Relaxed surfaces of AgCuCl2 (R3m)

Miller indices refer to the conventional cell with roughly a = 3.9 Å, c = 18.8 Å. A slab's termination, or an adsorbate's site, needn't be the most stable one. Unless it was free, the lattice is the bulk crystal's, which may come from another functional.

A (01-12) slab (10 Ag, 20 Cl and 10 Cu atoms), relaxed in r2SCAN+rVV10 with the first 16 atoms held:
40
Lattice="6.6518 0 0 0 7.7924 0 0 0 29.3771" pbc="T T F"
Ag 4.369 0 12.651
Ag 4.369 3.896 12.651
Cu 0.221 0 13.551
Cu 0.221 3.896 13.551
Cl 2.381 0 14.327
Cl 2.381 3.896 14.327
Cl 5.88 1.948 14.389
Cl 5.88 5.844 14.389
Ag 3.228 1.948 15.826
Ag 3.228 5.844 15.826
Cu 5.732 1.948 16.726
Cu 5.732 5.844 16.726
Cl 1.24 1.948 17.502
Cl 1.24 5.844 17.502
Cl 4.739 0 17.565
Cl 4.739 3.896 17.565
Cl 4.732 3.638 7.8
Cl 4.732 7.535 7.799
Cl 1.423 1.515 8.11
Cl 1.422 5.411 8.109
Cu 2.578 3.439 8.202
Cu 2.578 7.336 8.203
Ag 5.468 1.692 9.324
Ag 5.468 5.589 9.323
Cu 1.356 2.17 10.287
Cu 1.356 6.067 10.286
Cl 3.534 1.958 11.135
Cl 3.534 5.854 11.135
Cl 0.337 0.051 11.262
Cl 0.336 3.947 11.262
Ag 2.399 3.892 18.735
Ag 2.118 0.009 19.021
Cu 4.776 0.015 19.818
Ag 1.105 5.35 20.749
Ag 1.149 2.46 20.787
Cl 0.148 0.008 20.869
Cu 3.898 3.864 20.854
Cl 3.614 6.041 20.868
Cl 3.619 1.69 20.971
Cl 6.086 3.893 21.899

A (11-20) slab (7 Ag, 14 Cl and 7 Cu atoms), relaxed in r2SCAN+rVV10 with the first 12 atoms held:
28
Lattice="6.6518 0 0 -2.2821 6.3508 0 0 0 26.0886" pbc="T T F"
Ag 6.651 0 11.096
Cu 2.503 0.9 11.096
Cl 4.663 1.676 11.096
Cl 0.369 4.913 11.096
Cl 1.51 1.738 13.044
Ag 5.51 3.175 13.044
Cu 1.362 4.075 13.044
Cl 3.522 4.851 13.044
Ag 6.651 0 14.992
Cu 2.503 0.9 14.992
Cl 4.663 1.676 14.992
Cl 0.369 4.913 14.992
Cl 4.757 1.438 7.009
Cl 0.023 4.913 7.156
Ag 0.187 0.106 7.489
Cu 2.914 0.593 8.002
Ag 5.461 3.021 8.966
Cu 1.222 4.506 8.999
Cl 1.525 1.896 9.237
Cl 3.482 4.766 9.18
Cl 1.525 1.896 16.851
Cl 3.482 4.766 16.908
Ag 5.461 3.021 17.122
Cu 1.222 4.506 17.089
Cu 2.914 0.593 18.086
Ag 0.187 0.106 18.6
Cl 0.023 4.913 18.932
Cl 4.757 1.438 19.08

A (01-12) slab (10 Ag, 20 Cl and 10 Cu atoms), relaxed in r2SCAN+rVV10 with the first 20 atoms held:
40
Lattice="6.6518 0 0 0 7.7924 0 0 0 30.277" pbc="T T F"
Cl 0.369 0 12.114
Cl 3.522 1.948 12.051
Cl 0.369 3.896 12.114
Cl 3.522 5.844 12.051
Ag 4.369 0 13.551
Ag 4.369 3.896 13.551
Cu 0.221 0 14.451
Cu 0.221 3.896 14.451
Cl 2.381 0 15.227
Cl 2.381 3.896 15.227
Cl 5.88 1.948 15.289
Cl 5.88 5.844 15.289
Ag 3.228 1.948 16.726
Ag 3.228 5.844 16.726
Cu 5.732 1.948 17.626
Cu 5.732 5.844 17.626
Cl 1.24 1.948 18.402
Cl 1.24 5.844 18.402
Cl 4.739 0 18.465
Cl 4.739 3.896 18.465
Cl 5.222 3.617 8.166
Cl 4.385 7.589 8.279
Cu 3.331 2.77 8.726
Cl 1.553 1.517 9.023
Cl 1.881 4.969 9.025
Cu 2.199 7.153 9.064
Ag 6.253 6.357 9.284
Ag 5.32 1.351 10.176
Ag 4.809 4.212 10.587
Cu 1.344 5.928 11.166
Cu 1.216 1.983 11.282
Ag 1.772 0.003 20.122
Ag 1.772 3.893 20.122
Cu 4.43 3.945 20.879
Cu 4.43 7.744 20.879
Cl 3.427 1.948 21.411
Cl 3.29 5.844 21.423
Ag 0.046 1.949 21.672
Cl 6.501 4.279 21.854
Cl 6.501 7.411 21.855

A (02-21) slab (7 Ag, 14 Cl and 7 Cu atoms), relaxed in r2SCAN+rVV10 with the first 10 atoms held:
28
Lattice="3.8962 0 0 -1.9481 12.5702 0 0 0 25.9242" pbc="T T F"
Cl 1.948 4.633 10.766
Cl 0 1.599 11.623
Ag 0 5.831 12.003
Cu 0 8.482 12.241
Cl 0 10.767 12.446
Cl 1.948 7.733 13.303
Ag 1.948 11.965 13.683
Cu 0 2.046 13.921
Cl 0 4.331 14.127
Cl 1.948 1.297 14.983
Cl 1.06 5.9 6.951
Cu 1.217 3.927 7.685
Cl 1.484 1.919 8.286
Ag -0.747 5.562 8.71
Cl 1.466 11.245 8.685
Cu -1.415 9.566 9.482
Cl -0.053 7.993 9.989
Ag -0.477 12.13 10.218
Cu 2.112 2.215 10.402
Ag 1.979 5.501 15.33
Cu 1.235 8.064 15.454
Cl 1.303 10.385 15.762
Cl -0.579 7.626 16.732
Ag -0.577 11.608 16.86
Cu 2.06 1.541 17.4
Ag 0.159 5.361 17.414
Cl 2.02 3.825 17.836
Cl 0.082 0.725 18.263

A (10-14) slab (12 Ag, 24 Cl and 12 Cu atoms), relaxed in r2SCAN+rVV10 with the first 20 atoms held:
48
Lattice="7.7089 0 0 0 7.7924 0 0 0 30.8399" pbc="T T F"
Ag 1.968 1.948 11.493
Ag 1.968 5.844 11.493
Cu 6.099 0 12.68
Cu 6.099 3.896 12.68
Cl 6.226 1.948 13.973
Cl 6.226 5.844 13.973
Cl 2.222 1.948 14.081
Cl 2.222 5.844 14.081
Ag 3.938 0 14.233
Ag 3.938 3.896 14.233
Cu 0.359 1.948 15.42
Cu 0.359 5.844 15.42
Cl 0.487 0 16.713
Cl 0.487 3.896 16.713
Cl 4.192 0 16.821
Cl 4.192 3.896 16.821
Ag 5.907 1.948 16.973
Ag 5.907 5.844 16.973
Cu 2.328 0 18.16
Cu 2.328 3.896 18.16
Cl 5.515 1.904 8.139
Cl 5.515 5.888 8.139
Cu 1.893 0 8.601
Cl 1.838 2.119 8.576
Cl 1.838 5.673 8.576
Ag 6.981 0 8.963
Ag 6.517 3.896 9.311
Cu 3.794 1.445 9.534
Cu 3.794 6.347 9.534
Cl 0.214 0 11.336
Cl 4.261 0 11.274
Cl 0.222 3.896 11.363
Cl 4.151 3.896 11.374
Cl 2.543 1.935 19.39
Cl 2.543 5.858 19.39
Cl 6.281 2.01 19.603
Cl 6.281 5.783 19.603
Ag 0.191 0 19.74
Ag 0.329 3.896 20.055
Cu 4.381 2.055 20.94
Cu 4.381 5.738 20.94
Ag 1.903 2.391 22.027
Ag 1.903 5.401 22.027
Cl 4.46 0 22.073
Cu 6.591 0 22.167
Cl 4.224 3.896 22.254
Cl 0.964 0 22.571
Cl 0.02 3.896 22.765

A (10-17) slab (14 Ag, 28 Cl and 14 Cu atoms), relaxed in r2SCAN+rVV10 with the first 22 atoms held:
56
Lattice="7.7924 0 0 -1.9481 10.0585 0 0 0 29.0996" pbc="T T F"
Ag 0 2.134 12.273
Ag 3.896 2.134 12.273
Cu 1.948 6.432 12.29
Cu 5.844 6.432 12.29
Cl 1.948 0.443 12.594
Cl 5.844 0.443 12.594
Cl 0 6.907 13.5
Cl 3.896 6.907 13.5
Ag 1.948 4.776 14.373
Ag 5.844 4.776 14.373
Cu 0 9.073 14.39
Cu 3.896 9.073 14.39
Cl 0 3.084 14.694
Cl 3.896 3.084 14.694
Cl 1.948 9.548 15.6
Cl 5.844 9.548 15.6
Cu 0 1.656 16.49
Cu 3.896 1.656 16.49
Ag 0 7.417 16.473
Ag 3.896 7.417 16.473
Cl 1.948 5.725 16.794
Cl 5.844 5.725 16.794
Cl 0.483 7.702 7.066
Cl 0.35 4.053 7.89
Cl 4.301 4.638 8.068
Cu 0.373 9.466 8.225
Ag 2.085 5.915 8.462
Ag -1.132 6.109 8.496
Cl 1.96 1.303 9.105
Cl 6.183 1.441 9.118
Cu 4.066 1.581 9.38
Cu 7.036 3.71 9.72
Cu 3.546 4.134 10.031
Cl 5.285 7.451 10.216
Ag 3.335 9.399 10.319
Cl 1.6 7.605 10.38
Ag -0.707 9.068 10.694
Cl 1.973 4.149 11.526
Cl 5.849 4.171 11.497
Cl 1.957 2.093 17.623
Cl 5.842 2.158 17.601
Cu 5.822 4.232 18.569
Cl 3.912 8.763 18.706
Cl -0.32 8.575 18.78
Ag 3.799 0.224 19.036
Ag 0.078 0.605 19.103
Cu 1.908 5.227 19.099
Cl -0.175 4.961 19.841
Cl 4.016 5.001 19.828
Cu 3.214 7.338 20.198
Cu 0.784 7.624 20.342
Ag 4.954 2.62 20.54
Ag 1.202 2.953 20.468
Cl 2.89 1.287 21.183
Cl 6.961 1.409 21.307
Cl 2.006 7.074 22.006

A (1 0 -1 10) slab (7 Ag, 14 Cl and 7 Cu atoms), relaxed in r2SCAN+rVV10 with the first 10 atoms held:
28
Lattice="3.8962 0 0 0 12.872 0 0 0 25.2022" pbc="T T F"
Cl 0 10.805 10.913
Cl 1.948 4.279 11.074
Cu 0 0.215 11.438
Ag 1.948 8.844 12.123
Cl 1.948 0.881 12.554
Cl 0 7.228 12.715
Cu 1.948 3.163 13.079
Ag 0 11.793 13.764
Cl 0 3.829 14.195
Cl 1.948 10.176 14.356
Cl 1.311 4.505 7.324
Cl 1.059 10.784 7.526
Cu 1.988 6.187 8.41
Ag 2.767 12.27 8.436
Ag 3.311 3.597 8.907
Cl 2.809 8.004 9.153
Cl 0.282 1.232 9.349
Cu 1.482 9.801 9.546
Ag 0.104 5.958 10.417
Cu 3.878 6.163 14.774
Ag 1.976 2.281 15.757
Cl 1.918 6.844 15.839
Cl 3.834 0.396 15.992
Cu 1.905 9.324 16.447
Cu 3.818 11.259 16.725
Ag 3.074 4.844 16.98
Cl 3.863 9.363 17.704
Cl 1.053 3.473 17.836

A (11-26) slab (14 Ag, 28 Cl and 14 Cu atoms), relaxed in r2SCAN+rVV10 with the first 20 atoms held:
56
Lattice="7.7089 0 0 3.7705 12.9094 0 0 0 25.9774" pbc="T T F"
Cu 5.931 2.985 10.949
Cu 3.961 9.44 10.949
Ag 1.8 5.253 11.197
Ag 7.54 11.708 11.197
Cl 7.794 3.554 12.162
Cl 5.825 10.008 12.162
Cl 4.089 3.599 12.259
Cl 9.829 10.054 12.259
Cu 3.961 5.912 12.603
Cu 9.701 12.367 12.603
Ag 1.8 1.725 12.851
Ag 7.54 8.18 12.851
Cl 0.085 0.026 13.816
Cl 5.825 6.481 13.816
Cl 4.089 0.072 13.913
Cl 2.12 6.526 13.913
Cu 3.961 2.384 14.257
Cu 9.701 8.839 14.257
Ag 7.54 4.652 14.505
Ag 5.571 11.107 14.505
Cl 3.683 1.06 6.883
Ag 5.932 1.118 7.412
Cl 0.594 1.444 7.406
Cl 4.958 7.876 7.473
Ag 3.18 6.373 8.264
Cu 7.414 3.089 8.585
Cl 1.942 4.337 8.728
Cu 5.673 9.692 8.72
Cl 7.653 10.633 8.758
Ag 3.845 2.402 9.064
Cl 3.784 10.923 9.135
Cl 5.864 4.519 9.16
Cu 6.096 7.205 9.279
Ag 9.601 9.042 9.301
Cu 7.823 0.548 9.452
Cl 8.014 7.282 10.361
Cl 2.191 0.792 10.503
Cl 5.931 0.698 10.702
Cl 4.106 7.188 10.773
Cl 1.926 3.113 15.275
Cl 7.848 9.61 15.45
Cl 5.702 3.07 15.594
Cl 3.879 9.268 15.583
Ag 10.082 11.39 15.568
Cu 1.775 5.78 16.058
Ag 5.137 7.027 16.238
Cu 4.238 0.329 16.319
Ag 7.875 1.522 16.305
Cu 7.742 7.667 16.296
Cl 6.105 12.056 16.947
Cl 7.537 5.815 17.288
Ag 3.927 3.037 17.374
Cl 6.104 0.13 17.518
Cl 3.491 5.703 17.526
Cu 2.25 0.994 17.945
Cl 2.139 2.701 19.13

A (11-23) slab (7 Ag, 14 Cl and 7 Cu atoms), relaxed in r2SCAN+rVV10 with the first 10 atoms held:
28
Lattice="6.6518 0 0 1.1411 6.6512 0 0 0 26.8234" pbc="T T F"
Cu 1.362 6.613 11.114
Cl 3.522 6.243 11.796
Ag 4.369 3.815 12.183
Cl 5.88 1.274 12.78
Cu 6.873 3.386 12.974
Cl 2.381 3.015 13.656
Ag 3.228 0.587 14.043
Cl 5.88 4.697 14.64
Cu 5.732 0.158 14.834
Cl 2.381 6.439 15.516
Cl 7.289 4.49 7.409
Cl 3.997 6.267 7.824
Cu 1.836 6.063 8.46
Ag 5.075 4.074 8.657
Cu 1.589 3.487 9.101
Cl 6.714 1.411 9.323
Ag 4.318 0.12 9.869
Cl 3.428 2.701 9.993
Cl 6.926 4.578 11.077
Ag 3.36 4.004 15.828
Cl 4.681 1.559 16.458
Cu 5.867 4.31 16.848
Cl 1.186 3.013 17.19
Ag 2.327 0.724 17.79
Cu 4.971 0.033 18.088
Ag 1.729 5.121 18.205
Cl 4.723 4.979 18.633
Cl 0.105 0.482 19.462

A (01-15) slab (12 Ag, 24 Cl and 12 Cu atoms), relaxed in r2SCAN+rVV10 with the first 22 atoms held:
48
Lattice="7.7924 0 0 1.9481 8.415 0 0 0 29.4604" pbc="T T F"
Cu 3.896 8.139 11.489
Cu 7.792 8.139 11.489
Cl 1.948 6.903 11.89
Cl 5.844 6.903 11.89
Ag 1.948 3.904 12.22
Ag 5.844 3.904 12.22
Cl 1.948 1.431 13.022
Cl 5.844 1.431 13.022
Cu 1.948 5.884 13.999
Cu 5.844 5.884 13.999
Cl 3.896 4.648 14.4
Cl 7.792 4.648 14.4
Ag 3.896 1.649 14.73
Ag 7.792 1.649 14.73
Cl 1.948 7.591 15.532
Cl 5.844 7.591 15.532
Cu 3.896 3.629 16.509
Cu 7.792 3.629 16.509
Cl 1.948 2.393 16.91
Cl 5.844 2.393 16.91
Ag 3.896 7.809 17.24
Ag 7.792 7.809 17.24
Cl 5.783 6.78 7.638
Cl 1.362 5.242 7.698
Ag 3.562 6.044 7.96
Ag 8.613 7.183 9.071
Cl 1.707 0.643 9.379
Ag 6.476 5.285 9.409
Cl 5.267 0.977 9.553
Cu 7.42 1.225 9.853
Cu 3.081 2.218 10.002
Cl 3.896 4.174 10.416
Cl 7.776 3.492 10.514
Cl 4.274 5.29 18.056
Cl 7.849 5.298 18.066
Cl 7.708 0.209 19.073
Cu 5.945 2.007 19.123
Cl 3.849 0.178 19.161
Cu 1.992 1.508 19.151
Ag 2.186 5.108 19.482
Ag 6.151 4.643 19.953
Ag 3.784 3.052 20.645
Cl 1.371 2.971 20.774
Cu 5.371 7.074 20.833
Cu 9.191 7.264 20.807
Cl 5.999 2.37 21.302
Cl 3.406 6.45 21.571
Cl 7.349 6.442 21.659

A (01-18) slab (7 Ag, 14 Cl and 7 Cu atoms), relaxed in r2SCAN+rVV10 with the first 12 atoms held:
28
Lattice="3.8962 0 0 0 10.9612 0 0 0 26.3275" pbc="T T F"
Ag 0 5.421 11.054
Cl 0 2.83 11.268
Cu 1.948 9.711 11.312
Cl 0 8.416 11.42
Ag 1.948 2.651 12.981
Cl 1.948 0.06 13.195
Cu 0 6.941 13.239
Cl 1.948 5.646 13.347
Ag 0 10.843 14.908
Cl 0 8.251 15.122
Cu 1.948 4.171 15.166
Cl 0 2.876 15.274
Cl 0.162 2.3 7.081
Cl 3.157 8.453 7.343
Ag 0.215 10.659 7.83
Cu 1.31 3.649 8.327
Ag 1.272 8.167 9.058
Cu 3.427 2.115 9.224
Cl 2.003 5.478 9.205
Cl 1.973 0.323 9.627
Cl 2.033 0.38 16.849
Ag 1.969 7.725 16.825
Cl 2.079 5.17 17.277
Ag 0.113 3.505 17.954
Cu 2.87 9.796 18.23
Cu 2.466 1.39 18.803
Cl 0.777 8.796 18.931
Cl 0.458 1.892 19.845
